Relaxed structures: amorphous SiO2/HfO2 with an oxide layer of 75% Nd and 25% Ge

Each slab has the added oxide between SiO2 below and HfO2 above. Learned potentials melted, quenched and relaxed it. DFT then relaxed only its middle, for up to 12 steps.

A slab (Ge2Hf24Nd6O109Si24), relaxed in r2SCAN:
165
Lattice="10.5 0 0 0 10.5 0 0 0 29" pbc="T T F"
O 8.595 2.858 5.004
O 0.786 3.398 5.18
O 10.207 0.818 5.268
O 5.875 2.416 5.325
O 2.65 5.409 5.342
O 3.262 2.797 5.478
O 1.741 9.798 5.544
Si 10.053 2.413 5.606
O 3.583 8.041 5.552
O 4.184 0.282 5.764
Si 7.246 3.088 5.905
Si 2.167 3.931 5.883
Si 4.482 1.883 6.009
O 9.866 8.601 5.962
O 5.073 6.066 6.116
Si 3.209 9.513 6.139
Si 0.245 10.005 6.078
O 7.181 4.684 6.187
Si 3.532 6.531 6.156
O 7.477 7.368 6.153
Si 6.567 6.095 6.69
Si 8.673 8.107 6.986
O 10.048 2.59 7.216
O 7.49 2.323 7.314
O 2.063 4.099 7.517
O 4.572 2.184 7.598
O 2.935 6.519 7.676
O 3.147 9.309 7.742
O 0.291 10.341 7.668
O 8.343 9.506 7.781
Si 8.811 2.454 8.236
O 6.499 6.269 8.311
O 8.938 7.068 8.255
Si 2.335 5.307 8.588
Si 9.527 10.202 8.678
O 8.98 1.14 9.134
Si 4.8 1.712 9.149
O 8.938 3.72 9.203
Si 7.668 6.783 9.309
Si 3.541 9.339 9.278
O 4.485 0.142 9.422
O 0.998 5.739 9.383
O 3.484 4.986 9.675
O 6.279 2.058 9.769
O 4.403 8.128 9.872
O 9.993 9.514 10.038
O 3.713 2.417 10.12
O 2.127 9.2 10.059
O 6.96 7.915 10.233
O 8.034 5.726 10.446
Si 8.768 4.327 10.675
Si 0.753 9.005 10.885
Si 0.761 5.984 10.983
Si 5.519 7.763 11.001
Si 3.652 5.368 11.246
Si 6.806 2.004 11.346
O 0.262 7.498 11.261
O 10.186 4.787 11.394
O 5.006 6.24 11.435
O 7.864 3.319 11.583
Si 3.841 2.493 11.735
O 2.24 6.07 11.66
O 7.493 0.713 11.902
O 5.379 2.19 12.185
O 3.676 4.042 12.166
O 1.134 9.812 12.245
O 2.652 1.562 12.327
O 5.477 8.638 12.338
Si 1.387 0.781 13.031
O 10.497 1.504 13.217
Nd 3.471 8.847 13.542
Nd 6.834 10.237 13.876
O 0.695 4.89 14.035
O 4.659 0.096 14.204
Nd 9.539 3.387 14.206
O 3.459 6.149 14.254
O 1.887 0.211 14.452
Ge 2.182 5.084 14.839
O 8.482 8.622 15.015
O 8.106 1.308 15.127
O 7.535 3.945 15.133
O 3.059 3.639 15.319
Nd 5.247 4.761 15.298
Nd 10.063 0.147 15.561
O 3.608 8.525 15.686
Nd 3.626 1.199 15.921
O 6.649 6.595 16.023
O 0.104 2.405 16.094
O 5.44 2.548 16.111
Si 7.431 8.041 16.104
O 6.377 9.293 16.177
O 1.652 6.141 16.332
Ge 2.247 7.822 16.402
O 1.054 9.12 16.468
Hf 7.276 2.545 16.599
O 4.78 4.986 17.665
O 7.87 7.92 17.712
O 4.705 0.357 17.842
O 7.488 0.891 17.906
O 7.41 4.214 17.925
O 10.165 0.546 17.974
Hf 0.717 2.557 18.023
O 10.172 4.387 18.074
O 2.455 7.783 18.137
O 2.199 1.06 18.206
Hf 6.419 6.098 18.17
Hf 6.307 9.675 18.214
O 5.276 7.834 18.258
O 10.492 7.697 18.36
O 2.182 3.93 18.45
Hf 1.064 5.871 18.569
Hf 1.044 9.544 18.561
Hf 3.893 4.414 19.448
Hf 3.762 0.695 19.566
Hf 8.775 0.844 19.597
Hf 8.761 4.239 19.585
Hf 8.95 7.819 19.617
O 7.802 6.114 19.669
Hf 3.841 7.785 19.651
O 7.754 9.521 19.72
O 2.62 6.033 19.846
O 10.366 2.443 19.896
O 4.542 2.55 19.931
O 2.555 9.521 19.881
O 7.833 2.536 19.97
O 5.16 6.002 20.033
O 10.3 5.942 20.133
O 5.085 9.62 20.061
O 10.264 9.564 20.111
O 3.897 0.782 21.725
O 9.148 0.788 21.719
O 3.893 4.285 21.723
O 9.142 4.287 21.72
O 3.896 7.785 21.726
O 9.145 7.779 21.723
O 1.173 0.78 21.921
O 6.425 0.782 21.912
O 1.171 4.282 21.925
O 6.421 4.282 21.913
O 1.173 7.776 21.924
O 6.423 7.782 21.914
Hf 0.058 2.531 22.207
Hf 5.307 2.531 22.204
Hf 0.057 6.029 22.213
Hf 5.306 6.032 22.203
Hf 0.06 9.529 22.206
Hf 5.306 9.532 22.207
Hf 2.644 0.779 23.311
Hf 7.894 0.782 23.302
Hf 2.645 4.279 23.311
Hf 7.891 4.281 23.304
Hf 2.644 7.778 23.313
Hf 7.892 7.78 23.305
O 1.496 2.53 23.737
O 3.937 2.531 23.677
O 6.744 2.532 23.73
O 9.185 2.534 23.675
O 1.498 6.029 23.743
O 3.94 6.032 23.679
O 6.745 6.032 23.728
O 9.186 6.031 23.684
O 1.496 9.528 23.736
O 3.938 9.534 23.682
O 6.745 9.532 23.731
O 9.186 9.534 23.673

A slab (Ge2Hf24Nd6O109Si24), relaxed in r2SCAN:
165
Lattice="10.5 0 0 0 10.5 0 0 0 29" pbc="T T F"
O 2.804 2.815 5.085
O 8.186 3.61 5.067
O 5.684 2.677 5.233
O 4.209 0.537 5.296
O 9.304 6.249 5.323
O 0.268 4.088 5.406
O 7.726 0.898 5.451
O 0.856 7.983 5.508
Si 4.201 2.12 5.658
Si 7.235 2.443 5.741
Si 9.264 4.665 5.74
O 8.827 8.846 5.75
O 6.186 9.282 5.729
O 3.549 8.567 5.816
Si 1.425 3.113 5.977
Si 9.853 7.605 6.059
Si 4.667 9.713 6.117
Si 7.643 9.903 6.142
O 0.707 1.694 6.371
Si 2.077 8.446 6.492
O 1.689 9.894 7.096
O 4.124 2.274 7.264
O 8.797 4.752 7.294
O 7.365 2.613 7.364
O 1.978 3.761 7.362
Si 0.971 0.713 7.654
O 2.145 7.383 7.724
O 10.065 7.369 7.686
O 4.688 10.034 7.706
O 7.71 10.076 7.753
Si 2.926 2.761 8.231
Si 7.881 3.848 8.281
O 10.11 0.345 8.416
O 1.993 1.491 8.661
Si 0.854 7.152 8.689
Si 8.65 10.374 9.039
O 6.636 4.379 9.129
O 9.009 3.288 9.312
O 1.142 5.69 9.316
Si 4.892 9.972 9.29
O 2.983 3.64 9.602
O 7.35 6.689 9.622
O 6.034 8.91 9.714
O 8.744 8.928 9.768
O 1.161 8.17 9.945
O 3.432 9.651 9.914
O 5.263 0.913 9.955
O 7.848 0.781 10.151
Si 1.857 4.62 10.314
Si 7.386 8.179 10.274
Si 6.899 5.361 10.395
O 3.671 7.284 10.75
Si 2.578 8.512 10.706
Si 9.406 3.661 10.811
O 0.488 3.986 10.931
Si 6.482 1.062 11.077
O 8.199 4.754 11.291
O 5.558 5.412 11.323
O 2.766 5.101 11.584
O 9.285 2.402 11.795
O 6.398 2.474 11.814
Si 4.07 6.083 11.757
O 7.416 7.934 11.831
O 2.369 9.109 12.172
O 6.056 10.438 12.243
Nd 3.834 0.047 12.905
Si 9.794 2.089 13.282
O 4.295 6.483 13.285
O 10.422 0.586 13.353
Nd 6.797 3.986 13.514
O 0.53 3.103 13.643
Nd 6.797 8.582 13.793
O 8.528 2.25 14.24
O 0.305 5.937 14.152
O 7.144 6.317 14.313
O 0.466 8.75 14.367
O 4.657 9.184 14.642
Si 10.107 10.113 14.6
Ge 0.759 4.356 14.814
O 8.573 9.674 14.795
O 3.556 1.086 15.042
O 4.957 3.828 14.956
Si 0.449 7.286 15.063
O 2.444 4.383 15.236
Nd 4.124 6.064 15.469
O 7.691 4.186 15.637
O 1.883 7.226 15.856
O 10.431 0.436 16.022
Hf 3.611 2.858 16.013
Hf 7.877 6.043 16.113
O 9.711 7.265 16.142
O 10.441 3.911 16.267
Hf 4.545 10.277 16.285
O 6.421 0.565 16.446
O 6.738 7.952 16.516
Nd 8.503 2.379 16.58
O 6.037 5.678 17.097
Nd 8.532 9.312 17.189
O 2.008 2.539 17.494
O 2.822 9.653 17.47
O 4.331 1.553 17.586
O 4.06 4.071 17.643
Hf 1.589 7.989 17.759
Hf 0.939 0.81 17.88
O 8.956 5.169 17.866
O 3.888 6.832 17.946
O 0.211 9.336 18.162
O 5.286 9.535 18.236
O 6.671 2.998 18.276
Hf 0.371 4.148 18.348
O 10.153 2.188 18.394
Ge 5.657 4.423 18.391
O 1.263 6.082 18.385
Hf 5.909 7.476 18.368
O 8.074 0.554 18.509
Hf 6.22 1.017 18.495
O 7.958 7.725 18.917
Hf 3.313 2.57 19.302
O 6.544 5.62 19.44
O 2.198 0.793 19.52
O 2.042 4.101 19.641
Hf 8.452 5.918 19.611
Hf 2.982 5.982 19.596
Hf 3.619 9.634 19.571
O 2.285 8.046 19.684
O 4.797 0.968 20.041
O 4.569 4.323 19.958
O 9.951 4.593 20.093
O 4.858 7.95 20.105
O 3.516 2.683 21.695
O 8.767 2.691 21.698
O 3.521 6.189 21.694
O 8.769 6.187 21.7
O 3.519 9.694 21.699
O 8.77 9.688 21.699
O 0.794 2.688 21.895
O 6.045 2.686 21.892
O 0.797 6.187 21.888
O 6.047 6.189 21.896
O 0.796 9.687 21.896
O 6.049 9.688 21.89
Hf 4.93 0.936 22.183
Hf 10.182 0.937 22.183
Hf 4.934 4.437 22.178
Hf 10.181 4.438 22.183
Hf 4.935 7.939 22.18
Hf 10.183 7.936 22.183
Hf 2.268 2.686 23.282
Hf 7.515 2.686 23.282
Hf 2.269 6.186 23.278
Hf 7.519 6.187 23.286
Hf 2.269 9.687 23.284
Hf 7.518 9.687 23.282
O 3.563 4.436 23.648
O 3.563 7.939 23.65
O 1.12 0.938 23.71
O 3.561 0.939 23.658
O 6.369 0.937 23.709
O 8.81 0.94 23.654
O 1.122 4.44 23.708
O 6.37 4.437 23.707
O 8.812 4.439 23.658
O 1.122 7.934 23.709
O 6.372 7.941 23.71
O 8.813 7.937 23.656

A slab (Ge2Hf24Nd6O109Si24), relaxed in r2SCAN:
165
Lattice="10.5 0 0 0 10.5 0 0 0 29" pbc="T T F"
O 7.322 1.73 5.129
O 6.641 9.567 5.209
O 9.236 10.458 5.238
O 7.77 4.581 5.447
O 7.495 7.1 5.395
O 0.609 8.67 5.354
O 1.306 0.767 5.598
Si 7.697 0.242 5.681
O 10.034 6.24 5.66
O 4.83 7.526 5.797
O 2.22 6.694 5.854
Si 6.352 8.117 5.941
Si 0.179 10.134 5.892
Si 7.357 3.101 6.036
Si 8.454 5.959 6.037
O 3.028 2.708 6.068
O 4.219 4.967 6.157
Si 0.727 7.261 6.155
Si 3.73 6.478 6.421
O 5.844 3.1 6.653
Si 1.938 1.7 6.77
Si 4.263 3.494 6.824
O 8.655 2.882 6.964
O 7.672 0.173 7.315
O 6.643 8.289 7.524
O 0.143 10.117 7.523
O 0.671 2.4 7.571
O 8.443 6.073 7.67
O 0.541 7.594 7.755
O 2.887 0.908 7.856
O 3.634 6.554 8.019
Si 9.725 2.888 8.152
Si 7.491 9.409 8.324
O 3.903 3.24 8.416
Si 0.024 8.908 8.603
O 10.012 4.357 8.786
O 8.921 8.844 8.845
Si 3.622 1.778 9.087
Si 9.003 5.612 9.091
O 9.003 2.105 9.437
Si 3.452 6.623 9.566
O 4.961 1.065 9.672
O 6.66 9.656 9.652
O 9.997 6.572 9.933
O 7.692 5.443 10.012
O 3.674 8.161 10.048
O 0.887 9.108 9.953
O 2.055 6.017 10.117
O 4.668 5.787 10.2
O 2.77 2.175 10.399
Si 5.965 0.212 10.626
Si 0.66 6.076 10.935
Si 8.455 2.178 10.989
O 7.222 1.101 11.213
O 7.892 3.558 11.602
Si 7.622 5.166 11.632
Si 3.958 8.578 11.578
Si 1.013 8.942 11.581
O 0.28 4.685 11.659
O 5.134 9.716 11.682
Si 4.641 5.556 11.793
O 9.816 2.057 11.93
Si 3.177 2.72 11.895
O 3.619 4.323 11.998
O 0.799 7.328 11.992
O 2.561 9.265 12.093
O 6.13 5.303 12.274
O 10.353 9.714 12.333
O 4.24 7.125 12.417
O 8.534 6.137 12.478
O 1.723 2.808 12.612
Si 0.183 3.339 12.586
O 4.112 1.76 12.726
Nd 9.423 7.806 13.761
O 10.365 3.375 14.138
Nd 10.484 0.659 14.238
O 4.606 4.495 14.566
Nd 3.934 0.391 14.656
O 0.76 8.933 14.667
O 1.902 1.34 14.902
O 5.861 9.213 14.865
O 6.457 1.502 14.974
Nd 2.372 3.697 15.025
O 8.617 9.799 15.016
O 10.4 6.373 15.234
Nd 5.071 6.856 15.165
Ge 7.01 10.394 15.449
O 6.851 5.311 15.603
Hf 5.873 3.473 15.654
O 2.876 6.008 15.782
O 4.072 2.324 15.943
Hf 1.439 7.562 15.891
O 3.257 8.813 15.855
Nd 8.752 5.46 16.877
O 7.58 3.236 17.219
O 7.269 10.451 17.218
O 7.717 7.545 17.387
O 10.473 7.944 17.375
O 2.384 3.845 17.483
O 5.035 4.024 17.516
O 4.947 7.191 17.493
O 4.765 0.33 17.587
O 2.279 0.407 17.575
O 9.759 0.659 17.646
O 10.086 3.547 17.564
O 2.392 7.366 17.802
Hf 3.515 2.039 17.914
Hf 3.522 5.601 17.942
Hf 3.481 9.186 17.886
Hf 8.801 9.156 17.863
Ge 8.91 2.238 18.119
O 7.36 5.479 18.948
Hf 6.343 7.268 18.994
Hf 6.178 0.254 19.054
Hf 0.905 0.421 19.099
Hf 6.322 3.807 19.079
Hf 0.917 3.914 19.098
O 7.465 1.934 19.25
Hf 0.893 7.38 19.174
O 2.038 2.15 19.366
O 2.137 5.563 19.389
O 10.142 5.686 19.434
O 7.399 9.111 19.36
O 2.045 9.207 19.38
O 4.87 2.124 19.48
O 4.866 5.591 19.549
O 4.858 9.056 19.477
O 10.028 9.154 19.546
O 10.038 2.181 19.613
O 0.731 0.368 21.212
O 5.98 0.368 21.201
O 0.729 3.866 21.208
O 5.978 3.871 21.201
O 0.731 7.372 21.207
O 5.979 7.367 21.199
O 3.452 0.372 21.394
O 8.705 0.369 21.401
O 3.448 3.869 21.393
O 8.703 3.87 21.401
O 3.453 7.369 21.401
O 8.701 7.372 21.396
Hf 4.568 2.121 21.68
Hf 9.82 2.12 21.693
Hf 4.566 5.619 21.683
Hf 9.816 5.622 21.686
Hf 4.569 9.121 21.681
Hf 9.82 9.119 21.692
Hf 1.987 0.368 22.793
Hf 7.232 0.368 22.787
Hf 1.982 3.868 22.791
Hf 7.229 3.869 22.788
Hf 1.982 7.369 22.792
Hf 7.229 7.369 22.786
O 0.688 2.12 23.169
O 3.132 2.119 23.21
O 5.936 2.122 23.154
O 8.377 2.119 23.214
O 0.684 5.623 23.159
O 3.127 5.615 23.212
O 5.932 5.62 23.158
O 8.374 5.622 23.21
O 0.69 9.118 23.167
O 3.133 9.122 23.21
O 5.936 9.12 23.155
O 8.378 9.117 23.214

A slab (Ge2Hf24Nd6O109Si24), relaxed in r2SCAN:
165
Lattice="10.5 0 0 0 10.5 0 0 0 29" pbc="T T F"
O 9.89 1.242 5.017
O 2.17 0.05 5.058
O 4.675 0.869 5.083
O 7.197 1.579 5.26
O 4.207 8.718 5.419
O 5.341 3.475 5.538
Si 0.76 0.581 5.71
Si 3.661 10.243 5.687
Si 5.706 1.906 5.803
O 4.379 6.017 5.797
O 2.787 3.875 5.899
Si 8.631 1.666 6.01
Si 4.265 4.461 6.252
Si 4.683 7.5 6.409
O 0.191 9.733 6.417
O 1.183 1.843 6.635
O 8.65 3.185 6.599
O 0.354 4.46 6.568
O 6.298 7.531 6.671
Si 1.56 3.396 6.847
O 8.454 5.859 6.974
Si 9.352 4.511 7.203
O 8.646 0.603 7.252
O 3.704 10.429 7.312
O 5.608 1.663 7.42
Si 7.62 7.162 7.558
O 8.622 8.437 7.555
Si 9.533 9.768 7.559
O 3.813 7.754 7.765
O 4.452 4.374 7.876
Si 4.726 0.668 8.343
O 2.054 3.38 8.392
O 9.582 4.357 8.799
O 10.372 9.682 8.94
Si 3.566 3.415 8.995
O 7.163 6.825 9.081
O 3.947 1.827 9.176
O 5.835 10.43 9.243
Si 3.498 7.949 9.304
O 2.504 9.232 9.604
O 2.756 6.662 9.885
O 4.974 7.997 9.904
Si 0.949 9.383 10.13
Si 9.845 4.583 10.349
Si 6.379 7.372 10.399
O 0.782 5.265 10.519
O 3.54 3.917 10.559
O 0.616 7.882 10.836
O 7.186 8.819 10.847
Si 6.168 10.115 10.79
Si 1.607 6.544 11.011
O 8.766 5.593 11.052
O 9.879 3.234 11.283
O 0.489 10.381 11.28
O 4.749 9.836 11.486
O 6.887 0.764 11.716
O 6.106 6.499 11.673
O 3.604 1.668 11.917
Si 3.266 3.24 12.041
Nd 9.365 9.311 12.364
Si 3.983 0.262 12.549
O 2.24 6.399 12.475
O 1.714 3.386 12.552
Si 0.11 3.409 12.742
Si 8.7 5.699 12.672
O 2.653 9.953 12.878
O 4.199 3.808 13.215
O 7.481 4.791 13.217
O 10.15 4.992 13.182
O 8.752 7.186 13.266
Si 6.739 0.817 13.39
Nd 4.601 6.232 13.45
O 5.152 0.383 13.734
O 6.986 2.333 13.906
O 7.77 10.172 13.877
O 10.09 2.531 13.96
O 0.277 8.811 14.226
Ge 1.913 9.384 14.347
Si 7.155 3.849 14.485
Nd 1.261 6.197 14.659
O 2.923 7.955 14.652
O 5.82 7.566 14.905
O 5.774 4.463 15.159
O 3.152 5.197 15.151
O 2.457 0.201 15.411
Nd 7.867 8.152 15.392
Hf 4.099 3.473 15.553
O 8.169 4.215 15.677
Hf 9.811 2.868 16.005
Nd 4.463 9.219 15.98
O 5.119 1.8 16.089
O 0.63 4.603 16.239
O 8.328 1.569 16.347
O 0.767 1.711 16.555
O 6.754 9.659 16.58
O 2.095 8.973 17.049
Ge 1.489 0.251 17.115
Hf 6.674 1.264 17.268
O 4.291 3.944 17.51
Nd 6.37 5.179 17.585
O 7.647 7.242 17.669
O 9.636 3.585 18.011
O 10.228 6.745 18.027
O 4.996 7.299 17.952
O 10.499 9.974 18.022
O 4.942 10.208 18.075
Hf 0.753 4.857 18.258
O 2.446 0.802 18.496
O 6.94 2.932 18.491
Hf 6.471 8.785 18.523
O 2.22 6.383 18.59
Hf 1.089 8.166 18.565
O 7.445 0.199 18.861
O 1.999 3.643 19.195
Hf 3.857 3.399 19.455
Hf 8.589 3.405 19.639
O 7.592 5.24 19.562
Hf 8.822 6.799 19.554
Hf 3.853 6.995 19.584
Hf 9.192 10.281 19.626
Hf 3.745 10.381 19.632
O 2.585 8.653 19.802
O 7.854 8.524 19.933
O 4.726 5.152 20.007
O 9.724 1.648 20.088
O 4.673 1.655 20.101
O 10.121 5.085 20.083
O 10.305 8.511 20.131
O 5.083 8.658 20.144
O 3.713 3.366 21.761
O 8.964 3.36 21.757
O 3.706 6.875 21.765
O 8.958 6.87 21.757
O 3.704 10.373 21.762
O 8.954 10.37 21.755
O 0.991 3.367 21.949
O 6.241 3.368 21.949
O 0.984 6.869 21.956
O 6.233 6.87 21.958
O 0.982 10.37 21.956
O 6.232 10.369 21.957
Hf 5.119 1.62 22.244
Hf 10.37 1.619 22.241
Hf 5.124 5.117 22.245
Hf 10.375 5.115 22.24
Hf 5.117 8.621 22.25
Hf 10.369 8.62 22.242
Hf 2.457 3.367 23.343
Hf 7.708 3.364 23.34
Hf 2.455 6.87 23.346
Hf 7.707 6.867 23.342
Hf 2.453 10.371 23.346
Hf 7.705 10.368 23.342
O 3.748 1.62 23.718
O 8.998 1.614 23.715
O 3.751 5.118 23.714
O 9.002 5.114 23.708
O 3.746 8.625 23.722
O 8.998 8.62 23.712
O 1.305 1.623 23.771
O 6.557 1.621 23.77
O 1.311 5.117 23.769
O 6.563 5.116 23.77
O 1.306 8.62 23.769
O 6.558 8.619 23.772

A slab (Ge2Hf24Nd6O109Si24), relaxed in r2SCAN:
165
Lattice="10.5 0 0 0 10.5 0 0 0 29" pbc="T T F"
O 2.688 8.373 5.027
O 8.114 7.74 5.124
O 5.634 8.903 5.067
O 0.233 7.231 5.348
O 8.917 5.226 5.359
O 9.83 2.774 5.572
O 2.514 5.866 5.697
Si 4.132 8.754 5.729
O 1.936 1.716 5.847
O 7.098 3.295 5.776
Si 9.237 6.753 5.787
Si 1.753 7.309 5.874
Si 7.04 8.724 5.871
O 4.581 2.198 6.037
O 4.945 4.82 6.017
Si 8.638 3.799 6.072
O 7.721 10.191 6.09
O 3.812 10.216 6.337
O 10.269 0.332 6.443
Si 0.407 1.832 6.399
Si 5.612 3.394 6.441
Si 3.354 1.25 6.548
Si 3.883 5.871 6.592
O 4.424 7.41 6.617
Si 8.854 0.055 7.203
O 9.16 6.843 7.41
O 6.888 8.104 7.392
O 1.863 7.658 7.494
O 8.757 3.938 7.699
O 0.353 2.418 7.937
O 5.71 3.415 8.045
O 3.043 1.366 8.117
O 8.46 1.379 8.053
O 3.432 5.638 8.147
O 9.001 9.326 8.247
Si 8.254 7.881 8.264
Si 9.342 2.672 8.53
Si 2.546 6.866 8.772
Si 3.34 1.667 9.649
Si 5.651 3.345 9.668
O 1.435 6.085 9.692
O 3.32 7.936 9.669
O 7.947 7.48 9.771
O 4.056 3.115 9.932
O 4.413 0.484 9.954
O 9.426 2.823 10.118
O 6.479 4.567 10.372
O 6.334 2.084 10.491
O 2.074 1.64 10.672
Si 5.514 0.797 11.084
O 10.245 7.441 11.129
Si 1.004 6.354 11.247
Si 8.647 7.489 11.208
Si 3.458 8.015 11.289
O 6.57 10.131 11.336
Si 9.282 2.414 11.674
O 4.88 7.545 11.769
O 3.092 9.503 11.808
O 8.738 0.912 11.921
Si 7.163 4.698 11.86
O 7.997 6.174 11.956
O 2.276 7.082 11.953
Si 1.819 2.055 12.214
O 0.464 5.227 12.235
O 8.423 8.72 12.232
O 8.306 3.587 12.262
O 0.232 2.329 12.438
Si 7.773 10.196 12.412
O 4.691 0.976 12.479
O 2.77 3.282 12.696
O 6.088 4.769 13.048
Si 3.614 10.372 13.073
O 2.218 0.838 13.318
Nd 5.457 6.763 13.817
O 7.379 10.473 13.941
Nd 9.661 6.014 13.961
O 4.159 9.457 14.269
Ge 3.208 3.266 14.4
O 7.676 7.047 14.8
O 4.468 2.256 15.065
O 3.817 4.786 15.13
O 1.699 3.005 15.275
Nd 0.599 0.969 15.362
O 0.581 6.976 15.414
O 8.835 2.08 15.564
O 9.902 4.607 15.694
Hf 7.714 0.316 15.865
O 1.641 9.564 15.939
O 9.439 9.809 15.907
O 7.094 4.674 16.197
Ge 8.607 3.66 16.284
O 5.19 6.968 16.256
Hf 5.093 3.543 16.504
Nd 1.659 5.125 16.49
Nd 3.809 9.046 16.542
Hf 7.146 6.74 16.677
Hf 0.269 8.406 16.733
O 6.619 9.317 16.729
O 6.445 1.946 16.778
O 3.379 3.521 17.504
O 9.067 7.205 17.455
O 2.057 7.375 17.613
O 0.488 0.965 17.774
O 3.227 0.604 17.861
O 8.678 3.437 18.035
O 8.212 0.469 18.134
O 0.861 3.948 18.239
Hf 2.014 2.243 18.467
O 5.831 3.871 18.581
Hf 6.999 2.23 18.723
Hf 6.727 9.399 18.7
O 6.882 7.242 18.79
O 4.804 8.956 18.757
O 0.108 8.814 18.934
Hf 9.852 0.428 19.379
O 5.904 0.691 19.414
Hf 9.023 7.236 19.483
Hf 3.955 0.125 19.639
Hf 9.916 3.899 19.647
O 0.215 6.075 19.611
Hf 1.849 7.337 19.568
O 0.422 2.121 19.945
Nd 5.46 5.66 19.939
O 3.147 5.899 20.029
O 3.082 1.938 20.125
O 8.264 5.428 20.145
O 8.28 9.12 20.093
O 8.431 2.114 20.158
O 2.683 9.094 20.204
O 4.364 0.327 21.785
O 9.613 0.329 21.784
O 4.359 3.837 21.782
O 9.611 3.829 21.784
O 4.365 7.329 21.782
O 9.614 7.332 21.781
O 1.838 0.331 21.979
O 7.088 0.33 21.975
O 1.834 3.83 21.979
O 7.085 3.831 21.978
O 1.84 7.332 21.973
O 7.089 7.332 21.981
Hf 2.95 2.081 22.268
Hf 8.202 2.081 22.268
Hf 2.953 5.582 22.266
Hf 8.201 5.581 22.267
Hf 2.957 9.082 22.268
Hf 8.206 9.081 22.269
Hf 0.368 0.328 23.367
Hf 5.621 0.329 23.366
Hf 0.364 3.829 23.368
Hf 5.614 3.831 23.365
Hf 0.371 7.33 23.363
Hf 5.619 7.33 23.367
O 4.324 2.086 23.737
O 9.573 2.081 23.741
O 4.322 5.584 23.742
O 9.574 5.584 23.738
O 4.33 9.08 23.742
O 9.58 9.082 23.741
O 1.514 2.079 23.795
O 6.764 2.079 23.791
O 1.515 5.581 23.789
O 6.763 5.579 23.792
O 1.521 9.079 23.791
O 6.771 9.082 23.793
